Relaxed point defects in YOF (P4/nmm)

Each is one defect in a periodic cell, named by the atoms that it adds and removes. Nearby atoms may have rearranged, and its site needn't be the most stable one. Unless it was free, the lattice is the bulk crystal's, which may come from another functional.

One interstitial H atom (F20HO20Y20, charge +1), loosely relaxed in r2SCAN:
61
Lattice="3.8333 7.6667 -5.4504 3.8333 7.6667 5.4504 7.6667 -3.8333 -5.4504" pbc="T T T"
F 8.623 2.857 -8.158
F 10.447 4.796 -8.185
F 12.405 6.649 -8.175
Y 10.524 2.868 -6.576
Y 6.704 6.675 -6.583
Y 10.558 6.705 -6.613
O 6.701 0.95 -5.458
O 10.535 4.801 -5.457
O 8.633 6.755 -5.451
O 10.619 8.626 -5.48
O 8.601 -1.001 -5.444
O 8.621 2.874 -5.416
O 6.716 4.808 -5.43
O 4.775 6.748 -5.448
O 12.47 6.701 -5.443
O 12.451 10.542 -5.444
O 6.7 8.631 -5.208
Y 8.604 0.941 -4.286
Y 4.804 0.956 -4.28
Y 4.797 4.801 -4.282
Y 8.637 4.808 -4.285
Y 4.517 8.616 -4.264
Y 8.882 8.627 -4.263
Y 12.519 8.627 -4.292
H 6.709 8.665 -4.226
F 4.77 -0.928 -2.723
F 6.723 0.96 -2.733
F 4.789 2.87 -2.721
F 8.621 2.898 -2.718
F 2.901 4.779 -2.698
F 6.694 4.835 -2.711
F 10.558 4.796 -2.734
F 8.666 6.733 -2.732
F 12.48 6.725 -2.717
F 4.737 6.765 -2.715
F 6.729 8.635 -2.696
F 10.6 8.618 -2.731
F 8.68 10.528 -2.724
F 10.553 12.479 -2.693
F 2.835 0.954 -2.524
Y 6.719 2.893 -1.177
Y 10.519 2.857 -1.18
Y 10.518 6.712 -1.168
Y 2.864 2.907 -1.134
Y 6.686 6.719 -1.125
Y 6.718 10.531 -1.123
Y 10.552 10.549 -1.129
O 4.797 2.829 -0.003
O 2.861 4.774 0.017
O 6.672 4.786 0.004
O 10.454 4.789 -0.034
O 4.773 6.705 0.02
O 8.604 6.711 0.001
O 8.634 10.551 0.015
O 6.73 12.466 0.003
O 6.705 8.625 0.067
Y 4.775 4.779 1.167
Y 8.552 4.792 1.154
Y 4.773 8.628 1.177
F 2.833 4.744 2.736
F 4.773 6.662 2.734

One interstitial H atom (F48HO48Y48, charge -1), relaxed in r2SCAN:
145
Lattice="0 -7.6667 -10.9007 7.6667 11.5 0 7.6667 -11.5 0" pbc="T T T"
Y 8.691 -14.442 -9.79
Y 8.622 -10.558 -9.777
Y 12.461 -10.558 -9.777
Y 4.792 -10.526 -9.78
Y 8.611 -6.715 -9.777
Y 12.472 -6.715 -9.777
Y 1.026 -6.639 -9.79
Y 4.723 -6.64 -9.79
Y 4.726 -2.942 -9.789
Y 8.613 -2.867 -9.779
Y 12.47 -2.868 -9.78
Y 8.624 0.975 -9.78
H 2.873 -4.8 -9.197
F 6.651 -14.322 -8.196
F 4.763 -12.432 -8.21
F 8.577 -12.428 -8.2
F 10.541 -10.563 -8.211
F 6.708 -10.544 -8.207
F 4.84 -8.661 -8.199
F 8.649 -8.651 -8.214
F 12.433 -8.653 -8.214
F 2.876 -6.956 -8.212
F 6.762 -6.758 -8.197
F 14.319 -6.76 -8.196
F 10.542 -6.706 -8.21
F 0.7 -4.791 -8.216
F 5.046 -4.789 -8.216
F 8.631 -4.79 -8.2
F 12.451 -4.79 -8.2
F 10.541 -2.875 -8.207
F 6.766 -2.822 -8.196
F 2.873 -2.639 -8.211
F 4.838 -0.93 -8.2
F 8.653 -0.932 -8.21
F 6.708 0.956 -8.207
F 10.541 0.978 -8.207
F 8.576 2.841 -8.199
Y 2.875 -4.79 -6.769
Y 6.712 -12.46 -6.642
Y 2.875 -8.65 -6.633
Y 6.703 -8.624 -6.644
Y 10.542 -8.624 -6.648
Y 6.737 -4.791 -6.632
Y 10.542 -4.789 -6.63
Y 14.345 -4.791 -6.632
Y 6.705 -0.96 -6.641
Y 10.542 -0.96 -6.633
Y 2.875 -0.937 -6.638
Y 6.713 2.876 -6.644
O 8.628 -12.458 -5.476
O 6.707 -10.541 -5.481
O 10.541 -10.525 -5.483
O 4.787 -8.628 -5.473
O 8.621 -8.623 -5.498
O 2.875 -6.693 -5.536
O 6.709 -6.704 -5.476
O 10.542 -6.715 -5.496
O 0.97 -4.791 -5.539
O 4.78 -4.791 -5.539
O 8.644 -4.79 -5.463
O 12.439 -4.79 -5.462
O 2.875 -2.89 -5.534
O 6.711 -2.879 -5.474
O 10.542 -2.867 -5.478
O 14.373 -2.879 -5.474
O 4.788 -0.957 -5.476
O 8.62 -0.96 -5.481
O 12.463 -0.96 -5.481
O 10.542 0.94 -5.465
O 6.709 0.959 -5.481
O 4.795 2.876 -5.497
O 8.629 2.873 -5.474
O 6.707 4.796 -5.476
Y 4.777 -6.69 -4.362
Y 0.971 -2.891 -4.359
Y 4.779 -2.891 -4.359
Y 8.64 4.81 -4.362
Y 8.625 -10.536 -4.333
Y 8.629 -6.717 -4.332
Y 12.453 -6.718 -4.331
Y 8.622 -2.868 -4.321
Y 12.461 -2.868 -4.321
Y 4.791 0.964 -4.333
Y 8.62 0.955 -4.325
Y 12.462 0.954 -4.325
F 6.705 -10.543 -2.754
F 4.78 -8.623 -2.759
F 8.618 -8.625 -2.796
F 6.703 -6.703 -2.757
F 10.541 -6.705 -2.794
F 4.79 -4.794 -2.782
F 8.625 -4.788 -2.751
F 12.458 -4.788 -2.75
F 2.875 -2.886 -2.786
F 6.707 -2.878 -2.752
F 10.541 -2.863 -2.757
F 14.377 -2.878 -2.752
F 0.959 -0.964 -2.757
F 4.791 -0.964 -2.757
F 8.622 -0.956 -2.752
F 12.461 -0.957 -2.752
F 2.875 0.955 -2.793
F 6.711 0.957 -2.754
F 4.798 2.876 -2.795
F 8.636 2.877 -2.758
F 6.713 4.797 -2.756
F 10.541 4.795 -2.782
F 8.626 6.706 -2.782
F 10.542 0.956 -2.749
Y 6.688 -8.622 -1.196
Y 2.875 -4.796 -1.189
Y 6.722 -4.804 -1.171
Y 10.542 -4.775 -1.195
Y 2.875 -0.974 -1.202
Y 10.541 -0.954 -1.175
Y 6.692 -0.948 -1.167
Y 14.391 -0.948 -1.167
Y 2.875 2.875 -1.198
Y 6.728 2.878 -1.196
Y 10.541 2.874 -1.178
Y 6.694 6.697 -1.17
O 8.6 -8.623 -0.122
O 10.542 -6.684 -0.117
O 2.875 0.934 -0.121
O 4.816 2.876 -0.121
O 6.718 -6.717 -0.019
O 4.794 -4.792 -0.041
O 8.632 -4.803 -0.022
O 2.875 -2.884 -0.042
O 6.707 -2.876 -0.031
O 10.541 -2.868 -0.031
O 8.619 -0.959 -0.032
O 12.464 -0.959 -0.032
O 0.969 -0.946 -0.021
O 4.781 -0.947 -0.021
O 6.697 0.968 -0.021
O 10.541 0.956 -0.028
O 14.386 0.969 -0.021
O 8.632 2.876 -0.025
O 12.451 2.875 -0.026
O 6.699 4.784 -0.019
O 10.542 4.796 -0.038
O 4.783 6.696 -0.022
O 8.622 6.709 -0.041
O 6.709 8.624 -0.031

One interstitial H atom (F48HO48Y48, atomic moments summing to 0.6 μB), loosely relaxed in r2SCAN:
145
Lattice="0 -7.6667 -10.9007 7.6667 11.5 0 7.6667 -11.5 0" pbc="T T T"
Y 8.623 -14.372 -9.75
Y 4.793 -10.54 -9.747
Y 8.624 -10.543 -9.747
Y 12.459 -10.543 -9.748
Y 0.955 -6.71 -9.749
Y 4.793 -6.712 -9.75
Y 8.624 -6.71 -9.748
Y 12.46 -6.71 -9.747
Y 4.795 -2.874 -9.75
Y 8.623 -2.873 -9.747
Y 12.46 -2.874 -9.748
Y 8.624 0.96 -9.747
H 2.874 -4.792 -9.557
F 6.706 -14.371 -8.179
F 4.79 -12.457 -8.176
F 8.617 -12.453 -8.179
F 6.708 -10.542 -8.177
F 10.541 -10.543 -8.177
F 4.799 -8.631 -8.178
F 8.626 -8.627 -8.177
F 12.455 -8.629 -8.177
F 2.885 -6.743 -8.168
F 6.711 -6.713 -8.179
F 10.541 -6.708 -8.177
F 14.367 -6.717 -8.178
F 0.923 -4.802 -8.168
F 4.827 -4.781 -8.168
F 8.626 -4.792 -8.176
F 12.457 -4.791 -8.175
F 6.716 -2.867 -8.179
F 10.542 -2.875 -8.176
F 2.864 -2.841 -8.168
F 4.796 -0.957 -8.179
F 8.628 -0.955 -8.177
F 6.708 0.958 -8.177
F 10.542 0.96 -8.176
F 8.62 2.873 -8.179
Y 6.71 -12.459 -6.607
Y 2.876 -8.622 -6.608
Y 6.706 -8.625 -6.607
Y 10.541 -8.626 -6.605
Y 2.875 -4.791 -6.605
Y 6.706 -4.791 -6.608
Y 10.542 -4.792 -6.603
Y 14.377 -4.792 -6.608
Y 2.874 -0.961 -6.609
Y 6.707 -0.96 -6.607
Y 10.542 -0.958 -6.604
Y 6.709 2.876 -6.607
O 8.626 -12.459 -5.451
O 6.708 -10.542 -5.452
O 10.541 -10.544 -5.453
O 4.79 -8.625 -5.45
O 8.623 -8.626 -5.454
O 2.875 -6.704 -5.451
O 6.708 -6.707 -5.452
O 10.541 -6.709 -5.454
O 0.962 -4.791 -5.452
O 4.788 -4.792 -5.452
O 8.623 -4.791 -5.452
O 12.46 -4.792 -5.452
O 2.875 -2.879 -5.451
O 6.708 -2.876 -5.452
O 10.542 -2.874 -5.452
O 14.375 -2.876 -5.452
O 4.79 -0.959 -5.452
O 8.624 -0.957 -5.453
O 12.46 -0.958 -5.453
O 6.708 0.958 -5.453
O 10.542 0.96 -5.451
O 4.792 2.874 -5.454
O 8.626 2.875 -5.451
O 6.708 4.793 -5.451
Y 8.624 -10.542 -4.3
Y 4.79 -6.706 -4.3
Y 8.625 -6.71 -4.301
Y 12.458 -6.711 -4.3
Y 0.959 -2.877 -4.3
Y 4.791 -2.877 -4.3
Y 8.625 -2.873 -4.3
Y 12.459 -2.873 -4.3
Y 4.792 0.958 -4.301
Y 8.625 0.958 -4.3
Y 12.459 0.957 -4.3
Y 8.626 4.794 -4.3
F 6.707 -10.542 -2.727
F 4.789 -8.625 -2.727
F 8.623 -8.626 -2.731
F 6.707 -6.708 -2.728
F 10.541 -6.707 -2.731
F 4.792 -4.792 -2.725
F 8.625 -4.79 -2.728
F 12.459 -4.791 -2.728
F 2.875 -2.878 -2.727
F 6.709 -2.875 -2.727
F 10.542 -2.871 -2.728
F 14.375 -2.875 -2.727
F 0.958 -0.96 -2.727
F 4.792 -0.96 -2.728
F 8.625 -0.957 -2.727
F 12.459 -0.958 -2.727
F 2.875 0.957 -2.731
F 6.709 0.958 -2.728
F 10.542 0.959 -2.726
F 4.793 2.874 -2.731
F 8.628 2.875 -2.727
F 6.709 4.792 -2.727
F 10.542 4.792 -2.725
F 8.625 6.708 -2.725
Y 6.698 -8.625 -1.16
Y 2.875 -4.794 -1.153
Y 6.708 -4.792 -1.154
Y 10.542 -4.781 -1.161
Y 2.874 -0.969 -1.161
Y 6.708 -0.959 -1.154
Y 10.542 -0.956 -1.153
Y 14.375 -0.959 -1.153
Y 2.875 2.874 -1.166
Y 6.718 2.874 -1.161
Y 10.542 2.875 -1.152
Y 6.708 6.709 -1.153
O 8.614 -8.623 -0.018
O 6.708 -6.709 -0.002
O 10.543 -6.698 -0.019
O 4.792 -4.791 0
O 8.627 -4.793 -0.004
O 2.875 -2.877 -0.001
O 6.708 -2.875 -0.002
O 10.542 -2.873 -0.002
O 0.959 -0.958 -0.002
O 4.79 -0.958 -0.003
O 8.625 -0.959 -0.001
O 12.459 -0.959 -0.001
O 2.873 0.948 -0.018
O 6.708 0.959 -0.002
O 10.542 0.959 0.001
O 14.376 0.96 -0.003
O 4.802 2.873 -0.019
O 8.626 2.875 0
O 12.457 2.875 0
O 6.707 4.79 -0.003
O 10.542 4.792 0.001
O 4.791 6.708 -0.003
O 8.624 6.709 -0.001
O 6.708 8.625 -0.001

One interstitial C atom (CF20O20Y20, charge +2), loosely relaxed in r2SCAN:
61
Lattice="3.8333 7.6667 -5.4504 3.8333 7.6667 5.4504 7.6667 -3.8333 -5.4504" pbc="T T T"
F 12.246 6.791 -8.288
F 10.531 4.774 -8.166
Y 10.498 2.931 -6.667
Y 6.753 6.61 -6.653
Y 10.52 6.724 -6.666
Y 6.718 2.79 -6.523
O 8.645 -1.042 -5.632
O 12.468 6.737 -5.582
O 6.729 4.755 -5.483
O 10.5 4.835 -5.483
O 4.928 6.838 -5.468
O 10.539 8.677 -5.462
O 6.72 0.862 -5.405
O 8.648 2.828 -5.435
O 8.588 6.726 -5.417
O 6.855 8.904 -5.037
Y 8.724 0.854 -4.37
Y 12.532 8.639 -4.425
Y 4.8 0.875 -4.253
Y 8.62 4.723 -4.299
Y 4.847 4.836 -4.309
Y 4.693 8.654 -4.196
Y 8.967 8.372 -4.081
F 12.541 6.622 -2.904
F 2.736 4.848 -2.848
F 4.683 6.608 -2.751
F 4.775 -1.084 -2.715
F 6.516 1.016 -2.669
F 8.581 2.829 -2.75
F 6.789 4.841 -2.744
F 10.521 4.781 -2.722
F 8.655 6.679 -2.659
F 10.771 8.428 -2.713
F 12.369 10.589 -2.748
F 10.396 12.469 -2.723
F 3.075 0.978 -2.463
F 4.786 3.154 -2.496
F 6.424 8.511 -2.505
F 8.753 10.118 -2.494
Y 2.726 3.051 -1.487
Y 6.8 2.872 -1.259
Y 10.615 2.911 -1.171
Y 10.484 6.626 -1.107
Y 6.65 6.685 -1.122
Y 6.793 10.471 -1.136
O 2.902 4.802 -0.182
O 8.654 2.873 -0.085
O 6.813 12.484 -0.076
O 6.571 4.673 -0.005
O 8.55 6.641 0.022
O 4.739 6.743 -0.023
O 10.506 4.763 0.073
O 6.703 8.612 0.121
O 8.649 10.503 0.154
O 4.503 2.778 0.352
C 3.336 2.428 0.919
Y 4.728 8.664 1.088
Y 8.542 4.726 1.152
Y 4.724 4.95 1.176
F 2.928 4.888 2.673
F 4.842 6.809 2.687

One interstitial C atom (CF20O20Y20, charge +4), loosely relaxed in r2SCAN:
61
Lattice="3.8333 7.6667 -5.4504 3.8333 7.6667 5.4504 7.6667 -3.8333 -5.4504" pbc="T T T"
F 11.981 6.746 -8.501
F 10.348 4.637 -8.16
Y 6.771 6.638 -6.684
Y 10.55 6.777 -6.675
Y 10.491 2.951 -6.592
O 6.765 4.779 -5.565
O 10.559 8.818 -5.577
O 6.894 0.721 -5.499
O 10.531 4.885 -5.508
O 4.917 6.821 -5.467
O 8.645 6.805 -5.481
O 12.463 6.806 -5.479
O 8.628 2.875 -5.422
Y 12.523 8.774 -4.468
Y 4.93 4.831 -4.384
Y 8.639 4.832 -4.357
O 6.803 8.416 -4.43
Y 4.879 0.83 -4.272
Y 8.69 1.003 -4.259
Y 9.047 8.475 -4.13
Y 4.527 8.412 -3.976
F 2.697 5.051 -2.889
F 4.844 -1.007 -2.765
F 6.652 1.17 -2.807
F 8.787 2.793 -2.782
F 10.458 4.816 -2.758
F 6.91 4.876 -2.776
F 10.797 8.441 -2.768
F 12.231 10.586 -2.817
F 10.435 12.561 -2.786
F 4.739 6.505 -2.69
F 8.597 6.823 -2.686
F 8.708 10.289 -2.674
F 4.888 3.283 -2.554
F 12.472 6.543 -2.593
F 3.209 1.076 -2.246
F 5.943 8.717 -2.156
Y 2.89 3.268 -1.687
Y 6.936 2.964 -1.38
Y 10.673 2.955 -1.185
Y 10.38 6.605 -1.23
Y 6.58 6.73 -1.079
Y 10.593 10.45 -1.142
Y 6.806 10.495 -1.01
O 8.726 2.988 -0.128
O 2.85 4.794 -0.145
O 6.844 12.514 -0.07
O 6.482 4.625 -0.027
O 10.6 4.878 0.044
O 8.525 6.633 -0.048
O 4.708 6.736 0.061
O 8.744 10.452 0.114
O 1.782 2.401 0.157
O 4.048 2.505 0.198
O 6.722 8.617 0.299
C 2.931 1.904 0.489
Y 4.705 8.692 1.142
Y 8.52 4.773 1.151
Y 4.703 4.891 1.203
F 2.886 4.535 2.653
F 4.78 6.776 2.706

One interstitial C atom (CF20O20Y20, charge +1, atomic moments summing to 0.8 μB), loosely relaxed in r2SCAN:
61
Lattice="3.8333 7.6667 -5.4504 3.8333 7.6667 5.4504 7.6667 -3.8333 -5.4504" pbc="T T T"
F 10.494 4.844 -8.156
F 12.418 6.695 -8.207
Y 10.523 2.953 -6.622
Y 6.759 6.696 -6.613
Y 10.534 6.739 -6.609
O 8.575 -0.967 -5.562
O 12.487 6.741 -5.515
O 6.674 0.935 -5.409
O 8.63 2.869 -5.424
O 6.717 4.805 -5.442
O 10.529 4.837 -5.438
O 8.614 6.716 -5.389
O 4.884 6.818 -5.446
O 10.536 8.648 -5.404
Y 12.511 8.654 -4.369
Y 8.65 0.912 -4.332
Y 4.771 0.963 -4.268
Y 4.814 4.84 -4.313
Y 8.621 4.752 -4.271
Y 4.762 8.688 -4.249
Y 8.813 8.425 -4.061
F 2.831 4.816 -2.836
F 12.411 6.752 -2.824
F 4.81 -0.842 -2.669
F 6.742 0.996 -2.693
F 4.76 2.913 -2.68
F 8.584 2.933 -2.707
F 6.675 4.827 -2.7
F 10.599 4.767 -2.697
F 8.694 6.603 -2.667
F 4.688 6.709 -2.719
F 12.442 10.535 -2.738
F 10.652 12.568 -2.674
F 6.717 8.397 -2.65
F 10.581 8.581 -2.649
F 8.814 10.644 -2.643
Y 2.708 3.032 -1.399
Y 6.719 2.848 -1.179
Y 10.582 2.924 -1.161
Y 6.752 10.534 -1.197
Y 6.64 6.669 -1.093
Y 10.472 6.673 -1.097
Y 10.549 10.538 -1.102
O 2.865 4.844 -0.143
O 6.765 12.497 -0.07
O 8.622 2.891 -0.047
O 6.581 4.682 0.045
O 4.757 6.728 0.041
O 8.548 6.666 0.049
O 6.706 8.64 0.014
O 8.621 10.551 0.043
O 2.99 1.153 0.062
O 4.593 2.746 0.051
O 10.524 4.784 0.071
C 3.426 2.327 0.753
Y 4.787 8.661 1.138
Y 4.681 4.816 1.188
Y 8.567 4.756 1.178
F 2.817 4.849 2.678
F 4.798 6.642 2.742
F 6.623 8.652 2.77

One interstitial C atom (CF20O20Y20, charge +3, atomic moments summing to 0.7 μB), loosely relaxed in r2SCAN:
61
Lattice="3.8333 7.6667 -5.4504 3.8333 7.6667 5.4504 7.6667 -3.8333 -5.4504" pbc="T T T"
F 12.15 6.774 -8.307
F 10.433 4.696 -8.177
Y 10.544 6.757 -6.651
Y 10.485 2.958 -6.618
Y 6.753 6.695 -6.613
O 6.869 0.734 -5.496
O 6.733 4.785 -5.531
O 10.54 4.852 -5.494
O 8.66 6.744 -5.456
O 4.846 6.751 -5.453
O 12.453 6.766 -5.461
O 10.526 8.787 -5.548
O 8.611 2.876 -5.426
O 6.761 8.445 -4.881
Y 4.87 4.804 -4.37
Y 12.495 8.726 -4.44
Y 4.857 0.824 -4.278
Y 8.71 0.965 -4.289
Y 8.628 4.801 -4.347
Y 8.912 8.498 -4.168
Y 4.614 8.44 -4.053
F 2.719 4.936 -2.9
F 6.621 1.122 -2.792
F 8.719 2.782 -2.77
F 10.441 4.795 -2.752
F 6.904 4.863 -2.752
F 10.731 8.457 -2.796
F 12.314 10.581 -2.777
F 10.44 12.537 -2.76
F 4.831 -1.024 -2.749
F 4.71 6.53 -2.707
F 8.608 6.822 -2.681
F 12.466 6.538 -2.594
F 8.713 10.277 -2.607
F 4.886 3.264 -2.535
F 3.206 1.063 -2.395
F 6.22 8.592 -2.331
Y 2.893 3.197 -1.601
Y 6.908 2.929 -1.348
Y 10.65 2.909 -1.189
Y 10.398 6.611 -1.232
Y 6.604 6.696 -1.092
Y 6.779 10.465 -1.064
Y 10.571 10.473 -1.135
O 2.857 4.868 -0.173
O 8.716 2.951 -0.1
O 6.797 12.466 -0.083
O 6.526 4.626 -0.016
O 10.606 4.867 0.031
O 8.541 6.624 -0.036
O 4.732 6.735 0.038
O 8.712 10.446 0.118
O 1.69 2.621 0.222
O 6.714 8.605 0.222
O 4.089 2.687 0.281
C 2.889 2.125 0.71
Y 4.723 8.663 1.15
Y 8.54 4.764 1.157
Y 4.707 4.876 1.178
F 2.931 4.704 2.658
F 4.815 6.82 2.722

One interstitial C atom (CF48O48Y48), loosely relaxed in r2SCAN:
145
Lattice="0 -7.6667 -10.9007 7.6667 11.5 0 7.6667 -11.5 0" pbc="T T T"
O 6.71 -10.558 -10.895
O 1.034 -8.544 -10.896
O 14.371 -6.707 -10.896
O 6.623 -2.951 -10.898
O 4.809 -0.935 -10.897
C 3.431 -5.34 -10.16
Y 8.659 -14.408 -9.811
Y 4.792 -10.586 -9.754
Y 8.632 -10.561 -9.752
Y 12.477 -10.533 -9.756
Y 8.657 -6.727 -9.756
Y 12.466 -6.715 -9.753
Y 0.962 -6.628 -9.754
Y 4.705 -2.878 -9.754
Y 8.596 -2.891 -9.754
Y 12.453 -2.881 -9.756
Y 8.634 0.969 -9.753
Y 4.933 -6.867 -9.576
F 6.718 -14.382 -8.188
F 4.79 -12.477 -8.19
F 8.638 -12.466 -8.19
F 6.733 -10.578 -8.174
F 10.576 -10.562 -8.186
F 8.651 -8.656 -8.187
F 12.476 -8.622 -8.187
F 10.557 -6.723 -8.197
F 14.398 -6.703 -8.189
F 0.94 -4.798 -8.203
F 8.636 -4.816 -8.189
F 12.465 -4.795 -8.183
F 2.858 -2.859 -8.208
F 10.524 -2.886 -8.185
F 6.821 -2.805 -8.164
F 4.786 -1.019 -8.188
F 8.677 -0.901 -8.19
F 6.666 0.91 -8.183
F 10.571 0.977 -8.184
F 8.547 2.794 -8.174
F 4.857 -8.705 -8.136
F 2.819 -6.932 -8.107
F 6.775 -6.758 -8.142
F 5.006 -4.687 -8.113
Y 2.906 -4.824 -6.658
Y 6.729 -12.478 -6.62
Y 2.869 -8.663 -6.578
Y 6.732 -8.659 -6.584
Y 10.557 -8.639 -6.622
Y 6.736 -4.78 -6.593
Y 10.559 -4.792 -6.618
Y 14.389 -4.795 -6.62
Y 2.886 -0.973 -6.621
Y 6.713 -0.969 -6.614
Y 10.546 -0.971 -6.614
Y 6.721 2.859 -6.61
O 8.643 -12.477 -5.46
O 10.552 -10.555 -5.466
O 8.647 -8.64 -5.468
O 2.885 -6.721 -5.451
O 6.718 -6.718 -5.458
O 10.555 -6.716 -5.489
O 0.983 -4.807 -5.488
O 4.8 -4.811 -5.454
O 8.656 -4.786 -5.455
O 12.472 -4.793 -5.462
O 2.891 -2.905 -5.488
O 10.557 -2.877 -5.456
O 14.395 -2.888 -5.458
O 4.798 -0.968 -5.459
O 8.624 -0.973 -5.465
O 12.477 -0.971 -5.471
O 6.713 0.951 -5.452
O 4.799 2.866 -5.463
O 6.72 4.784 -5.466
O 6.722 -10.566 -5.447
O 4.8 -8.648 -5.441
O 6.712 -2.881 -5.441
O 10.541 0.919 -5.435
O 8.631 2.859 -5.437
Y 8.639 -10.563 -4.313
Y 4.794 -6.715 -4.307
Y 8.633 -6.705 -4.334
Y 12.471 -6.71 -4.325
Y 0.978 -2.896 -4.319
Y 4.79 -2.891 -4.312
Y 8.635 -2.874 -4.305
Y 12.48 -2.877 -4.31
Y 8.621 0.937 -4.296
Y 12.465 0.932 -4.302
Y 4.795 0.951 -4.311
Y 8.634 4.792 -4.312
F 8.57 -8.601 -2.799
F 10.527 -6.653 -2.809
F 6.709 -10.547 -2.726
F 4.762 -8.636 -2.736
F 6.689 -6.692 -2.739
F 4.765 -4.793 -2.734
F 8.618 -4.77 -2.741
F 12.464 -4.787 -2.734
F 6.696 -2.873 -2.724
F 14.384 -2.894 -2.731
F 2.883 -2.848 -2.739
F 10.551 -2.846 -2.744
F 0.961 -0.97 -2.73
F 8.616 -0.966 -2.736
F 12.478 -0.961 -2.736
F 4.787 -0.95 -2.73
F 6.694 0.942 -2.727
F 10.534 0.946 -2.728
F 2.851 0.958 -2.746
F 8.59 2.849 -2.716
F 4.796 2.895 -2.75
F 6.722 4.798 -2.73
F 10.523 4.773 -2.73
F 8.641 6.708 -2.747
Y 2.758 2.994 -1.313
Y 6.644 -8.62 -1.189
Y 2.857 -4.813 -1.164
Y 6.706 -4.798 -1.16
Y 10.545 -4.724 -1.192
Y 2.914 -0.968 -1.165
Y 6.72 -0.985 -1.156
Y 10.553 -0.955 -1.161
Y 14.406 -0.941 -1.155
Y 6.705 2.825 -1.162
Y 10.526 2.873 -1.162
Y 6.693 6.691 -1.154
O 8.528 -8.612 -0.119
O 10.545 -6.605 -0.121
O 6.689 -6.701 -0.009
O 4.774 -4.801 -0.017
O 8.623 -4.786 -0.02
O 2.856 -2.891 -0.024
O 10.554 -2.861 -0.002
O 4.796 -1.008 0.001
O 8.635 -0.976 -0.012
O 12.472 -0.957 -0.017
O 6.743 0.931 -0.002
O 10.546 0.954 -0.013
O 2.997 1.073 -0.02
O 4.679 2.746 -0.021
O 8.613 2.868 -0.014
O 12.436 2.87 -0.004
O 10.528 4.785 -0.007
O 8.591 6.676 -0.008
O 6.747 8.653 -0.014

One interstitial Na atom (F20NaO20Y20, charge -3), loosely relaxed in r2SCAN:
61
Lattice="3.8333 7.6667 -5.4504 3.8333 7.6667 5.4504 7.6667 -3.8333 -5.4504" pbc="T T T"
F 9.597 3.014 -8.579
F 10.185 5.612 -8.577
F 8.97 0.771 -7.388
Y 10.588 6.681 -6.615
Y 6.514 6.903 -6.563
Y 10.583 2.684 -6.517
O 8.543 2.884 -5.668
O 10.507 4.743 -5.667
O 6.62 4.798 -5.685
O 8.566 6.691 -5.659
O 6.589 1.013 -5.431
O 10.557 8.567 -5.428
O 4.671 6.677 -5.303
O 12.305 6.724 -5.312
O 8.525 -0.879 -5.212
O 6.577 8.637 -5.111
Y 8.557 4.771 -4.516
Y 8.665 8.451 -4.369
Y 4.482 8.598 -4.352
Y 8.456 1.159 -4.329
Y 4.779 4.681 -4.278
Y 4.645 1.004 -4.231
Y 12.5 8.644 -4.2
F 10.435 3.822 -3.236
F 10.756 11.458 -3.234
F 5.556 2.904 -3.061
F 6.756 5.566 -3.119
F 9.359 6.414 -3.071
F 8.093 3.056 -2.951
F 10.369 8.768 -2.752
F 6.791 0.66 -2.74
F 8.278 10.947 -2.61
F 4.67 7.308 -2.487
F 7.407 8.52 -2.466
F 5.004 9.945 -2.472
F 9.75 0.882 -2.431
F 4.017 4.804 -2.128
F 4.061 1.002 -2.027
Y 2.732 2.836 -1.294
Y 6.651 2.717 -1.154
Y 10.562 2.804 -1.205
Y 6.596 6.789 -1.167
Y 10.374 10.516 -1.215
Y 10.6 6.814 -1.148
Y 6.6 10.538 -0.851
O 6.68 4.757 -0.313
O 10.419 4.791 -0.253
O 8.587 6.76 -0.177
O 8.587 2.813 -0.15
O 8.584 10.496 -0.052
O 4.745 2.776 0.054
O 4.798 6.673 0.144
O 6.58 8.567 0.109
O 6.691 12.503 0.094
O 2.865 4.761 0.341
Y 8.559 4.791 0.916
Y 4.966 4.737 1.082
Y 4.679 8.658 1.237
Na 2.759 2.86 1.617
F 7.468 6.398 2.286
F 4.814 5.954 2.984

One interstitial Na atom (F20NaO20Y20, charge -2, atomic moments summing to 0.6 μB), relaxed in r2SCAN:
61
Lattice="3.8333 7.6667 -5.4504 3.8333 7.6667 5.4504 7.6667 -3.8333 -5.4504" pbc="T T T"
F 10.443 4.318 -8.371
F 12.556 5.96 -7.829
Y 10.641 2.859 -6.611
Y 10.642 6.715 -6.575
Y 6.697 6.828 -6.517
O 8.666 2.904 -5.647
O 6.723 4.822 -5.562
O 6.747 0.999 -5.451
O 10.568 4.765 -5.53
O 4.755 6.656 -5.529
O 8.681 6.678 -5.53
O 10.585 8.617 -5.456
O 8.618 -0.964 -5.172
O 12.411 6.708 -5.163
O 6.693 8.596 -5.091
Y 8.609 1.137 -4.362
Y 8.618 4.793 -4.385
Y 4.599 8.484 -4.333
Y 8.756 8.49 -4.309
Y 12.46 8.745 -4.25
Y 4.902 1.031 -4.164
Y 4.831 4.697 -4.212
Na 6.718 10.482 -3.776
F 5.509 -1.101 -2.989
F 2.803 5.493 -2.972
F 11.831 10.786 -2.973
F 8.921 3.022 -2.896
F 10.601 5.207 -2.881
F 6.874 4.874 -2.793
F 8.583 6.695 -2.831
F 5.154 6.851 -2.805
F 10.349 8.666 -2.679
F 7.225 0.824 -2.581
F 8.77 11.16 -2.644
F 7.373 8.899 -2.388
F 12.549 7.408 -2.344
F 4.223 0.861 -2
Y 6.648 2.855 -1.253
Y 2.939 2.755 -1.197
Y 10.509 2.754 -1.183
Y 6.842 6.802 -1.192
Y 10.639 6.759 -1.126
Y 10.475 10.543 -1.148
Y 6.646 10.482 -0.817
O 6.769 4.807 -0.166
O 10.518 4.765 -0.177
O 8.618 2.873 -0.119
O 4.877 6.747 -0.128
O 8.7 6.766 -0.084
O 2.934 4.753 0.035
O 8.63 10.521 -0.003
O 4.816 2.822 0.108
O 6.697 12.45 0.051
O 6.727 8.556 0.297
Y 8.644 4.838 1.026
Y 4.964 4.872 1.005
Y 4.72 8.531 1.203
F 6.765 5.696 2.396
F 4.172 6.522 2.432
F 2.377 4.471 2.898
F 5.537 8.624 3.313
